Relaxed structures: Pm-3m KMgF3(110) on P3121 BaZnO2(01-12)

3 cells of KMgF3(110) on 1 of BaZnO2(01-12), with [1-10] along [2-1-10]; the film is strained by +5.0% and +2.7% in the plane and −2.2% along its normal. The learned potential PET-MAD placed the film on the substrate, for up to three pairs of terminations. DFT then relaxed up to 6 Å on each side of the interface, with the rest of the substrate held and the rest of the film rigid, and the same atoms of each slab alone.

The interface (21 Ba, 63 F, 21 K, 21 Mg, 42 O and 21 Zn atoms), relaxed in r2SCAN+rVV10:
189
Lattice="5.8628 0 0 0 12.1664 0 0 0 51.84" pbc="T T F"
O 5.494 4.646 6.792
O 2.184 8.601 7.113
Ba 0.951 2.705 7.579
Ba 0.938 6.504 7.69
O 4.271 2.102 7.88
Zn 3.776 8.876 7.872
Ba 0.9 10.531 7.921
Zn 4.161 4.153 7.957
Zn 3.622 0.426 8.105
O 4.136 10.837 8.075
O 2.493 4.559 8.778
O 5.131 8.227 8.959
O 1.939 0.644 9.162
O 5.36 4.191 9.798
Zn 1.229 4.691 10.354
O 1.283 10.137 10.493
Ba 3.809 2.365 10.598
Ba 3.975 6.27 10.586
Zn 0.51 8.388 10.562
O 1.332 6.688 10.698
Ba 3.903 10.457 10.718
Zn 1.193 12.135 10.792
O 5.353 0.359 11.56
O 2.119 3.97 11.896
O 5.044 8.648 12.094
O 2.423 0.03 12.429
Zn 4.147 0.458 13.151
O 4.259 5.894 13.245
Ba 1.014 6.25 13.343
Ba 1.014 2.089 13.413
Zn 3.432 4.169 13.378
Ba 0.904 10.252 13.378
O 4.259 2.444 13.512
Zn 4.147 7.881 13.605
O 2.423 8.308 14.328
O 5.044 11.857 14.662
O 2.112 4.41 14.891
O 5.354 7.959 15.225
Zn 1.215 8.387 15.948
O 1.328 1.656 16.041
Ba 3.945 2.012 16.14
Ba 3.836 6.015 16.175
Ba 3.945 10.017 16.21
Zn 0.501 12.098 16.175
O 1.328 10.373 16.308
Zn 1.215 3.643 16.402
O 5.354 4.071 17.124
O 2.112 7.619 17.459
O 5.044 0.172 17.688
O 2.423 3.721 18.022
Zn 4.147 4.149 18.744
O 4.259 9.585 18.838
Ba 1.014 9.941 18.936
Ba 0.904 1.777 18.971
Ba 1.014 5.78 19.006
Zn 3.432 7.86 18.971
O 4.259 6.135 19.105
Zn 4.147 11.572 19.198
O 2.423 11.999 19.921
O 5.044 3.382 20.255
O 2.101 8.086 20.437
O 5.347 11.663 20.827
Zn 1.21 12.069 21.542
O 1.319 5.328 21.662
Ba 3.914 1.555 21.753
Zn 0.466 3.631 21.781
Ba 3.978 5.752 21.756
Ba 3.857 9.631 21.785
O 1.287 1.904 21.93
Zn 1.244 7.322 21.961
O 5.451 7.782 22.761
O 2.119 11.356 23.064
O 4.976 3.833 23.312
O 2.611 7.428 23.432
Zn 3.572 11.577 24.404
O 4.139 1.192 24.494
Ba 0.932 1.505 24.503
Zn 4.17 7.847 24.488
Ba 0.966 5.546 24.595
Ba 1.06 9.34 24.575
Zn 3.868 3.182 24.705
O 4.286 9.887 24.65
O 2.299 3.463 25.7
O 5.402 7.307 25.839
F 1.926 11.572 25.965
F 5.386 3.45 26.14
F 2.332 7.53 26.199
K 3.862 5.525 27.325
K 3.867 9.333 27.335
F 0.879 1.35 27.419
K 3.883 1.506 27.38
Mg 1.064 3.444 27.365
Mg 0.806 7.445 27.4
F 0.823 9.577 27.439
F 1.003 5.432 27.487
Mg 1.002 11.536 27.627
F 2.499 3.363 28.744
F 5.249 11.56 28.674
F 5.438 3.409 28.835
F 5.275 7.476 28.807
F 2.451 11.548 28.836
F 2.312 7.523 28.873
F 3.917 1.392 30.18
K 0.967 1.475 30.2
Mg 3.924 3.431 30.153
F 3.864 5.448 30.166
K 0.952 5.451 30.16
Mg 3.843 7.476 30.175
K 0.937 9.432 30.203
F 3.895 9.518 30.183
Mg 3.901 11.535 30.184
F 2.421 3.415 31.528
F 5.347 7.479 31.549
F 5.399 11.534 31.503
F 5.352 3.428 31.565
F 2.427 7.487 31.579
F 2.441 11.541 31.559
F 0.96 1.397 32.925
K 3.892 1.397 32.925
Mg 0.96 3.425 32.925
F 0.96 5.453 32.925
K 3.892 5.453 32.925
Mg 0.96 7.48 32.925
F 0.96 9.508 32.925
K 3.892 9.508 32.925
Mg 0.96 11.536 32.925
F 2.426 3.425 34.291
F 5.357 3.425 34.291
F 2.426 7.48 34.291
F 5.357 7.48 34.291
F 2.426 11.536 34.291
F 5.357 11.536 34.291
K 0.96 1.397 35.658
F 3.892 1.397 35.658
Mg 3.892 3.425 35.658
K 0.96 5.453 35.658
F 3.892 5.453 35.658
Mg 3.892 7.48 35.658
K 0.96 9.508 35.658
F 3.892 9.508 35.658
Mg 3.892 11.536 35.658
F 2.426 3.425 37.024
F 5.357 3.425 37.024
F 2.426 7.48 37.024
F 5.357 7.48 37.024
F 2.426 11.536 37.024
F 5.357 11.536 37.024
F 0.96 1.397 38.39
K 3.892 1.397 38.39
Mg 0.96 3.425 38.39
F 0.96 5.453 38.39
K 3.892 5.453 38.39
Mg 0.96 7.48 38.39
F 0.96 9.508 38.39
K 3.892 9.508 38.39
Mg 0.96 11.536 38.39
F 2.426 3.425 39.756
F 5.357 3.425 39.756
F 2.426 7.48 39.756
F 5.357 7.48 39.756
F 2.426 11.536 39.756
F 5.357 11.536 39.756
K 0.911 1.397 41.108
F 3.906 1.398 41.143
Mg 3.877 3.426 41.15
K 0.911 5.452 41.108
F 3.906 5.453 41.143
Mg 3.877 7.481 41.15
K 0.911 9.508 41.108
F 3.906 9.509 41.143
Mg 3.877 11.537 41.15
F 2.319 3.425 42.364
F 2.319 7.48 42.364
F 2.319 11.536 42.364
F 5.209 3.426 42.681
F 5.209 7.481 42.681
F 5.209 11.537 42.681
Mg 1.009 3.426 43.777
Mg 1.009 7.482 43.777
Mg 1.009 11.537 43.777
F 0.751 1.399 43.85
F 0.751 5.455 43.85
F 0.751 9.51 43.85
K 3.689 1.401 44.074
K 3.689 5.456 44.074
K 3.689 9.512 44.074
F 2.376 3.427 45.054
F 2.376 7.483 45.054
F 2.376 11.538 45.054

The strained slab of Pm-3m KMgF3(110) alone (63 F, 21 K and 21 Mg atoms), relaxed in r2SCAN+rVV10:
105
Lattice="5.8628 0 0 0 12.1664 0 0 0 32" pbc="T T F"
F 5.205 3.423 6.622
F 2.486 7.47 6.62
F 2.486 11.545 6.619
K 3.848 1.399 7.565
K 3.849 5.449 7.561
K 3.77 9.508 7.566
F 0.939 1.401 7.825
F 0.938 5.446 7.824
F 0.807 9.507 7.792
Mg 0.74 3.423 7.866
Mg 1.096 7.479 7.868
Mg 1.096 11.535 7.868
F 2.462 3.424 8.939
F 5.26 7.438 8.941
F 5.26 11.575 8.941
F 5.39 3.423 9.332
F 2.345 7.534 9.32
F 2.346 11.477 9.319
K 0.947 1.395 10.538
F 3.853 1.394 10.496
Mg 3.845 3.423 10.502
K 0.947 5.449 10.539
F 3.854 5.452 10.497
Mg 3.911 7.479 10.497
K 0.955 9.506 10.55
F 3.979 9.506 10.502
Mg 3.91 11.532 10.497
F 2.355 3.422 11.824
F 5.416 7.46 11.826
F 5.416 11.552 11.826
F 2.487 7.493 11.949
F 2.487 11.518 11.949
F 5.285 3.422 11.955
F 0.963 1.394 13.265
K 3.894 1.394 13.265
Mg 0.963 3.422 13.265
F 0.963 5.45 13.265
K 3.894 5.45 13.265
Mg 0.963 7.477 13.265
F 0.963 9.505 13.265
K 3.894 9.505 13.265
Mg 0.963 11.533 13.265
F 2.429 3.422 14.631
F 5.36 3.422 14.631
F 2.429 7.477 14.631
F 5.36 7.477 14.631
F 2.429 11.533 14.631
F 5.36 11.533 14.631
K 0.963 1.394 15.998
F 3.894 1.394 15.998
Mg 3.894 3.422 15.998
K 0.963 5.45 15.998
F 3.894 5.45 15.998
Mg 3.894 7.477 15.998
K 0.963 9.505 15.998
F 3.894 9.505 15.998
Mg 3.894 11.533 15.998
F 2.429 3.422 17.364
F 5.36 3.422 17.364
F 2.429 7.477 17.364
F 5.36 7.477 17.364
F 2.429 11.533 17.364
F 5.36 11.533 17.364
F 0.963 1.394 18.73
K 3.894 1.394 18.73
Mg 0.963 3.422 18.73
F 0.963 5.45 18.73
K 3.894 5.45 18.73
Mg 0.963 7.477 18.73
F 0.963 9.505 18.73
K 3.894 9.505 18.73
Mg 0.963 11.533 18.73
F 2.429 3.422 20.096
F 5.36 3.422 20.096
F 2.429 7.477 20.096
F 5.36 7.477 20.096
F 2.429 11.533 20.096
F 5.36 11.533 20.096
K 0.914 1.394 21.448
K 0.914 5.449 21.448
K 0.914 9.505 21.448
F 3.908 1.395 21.483
Mg 3.88 3.423 21.489
F 3.908 5.45 21.483
Mg 3.88 7.478 21.489
F 3.908 9.506 21.483
Mg 3.88 11.534 21.489
F 2.321 3.422 22.704
F 2.321 7.477 22.704
F 2.321 11.533 22.704
F 5.212 3.423 23.021
F 5.212 7.478 23.021
F 5.212 11.534 23.021
Mg 1.011 3.423 24.117
Mg 1.011 7.479 24.117
Mg 1.011 11.534 24.117
F 0.754 1.396 24.19
F 0.754 5.452 24.19
F 0.754 9.507 24.19
K 3.692 1.398 24.414
K 3.692 5.453 24.414
K 3.692 9.509 24.414
F 2.378 3.424 25.393
F 2.378 7.48 25.393
F 2.378 11.535 25.393
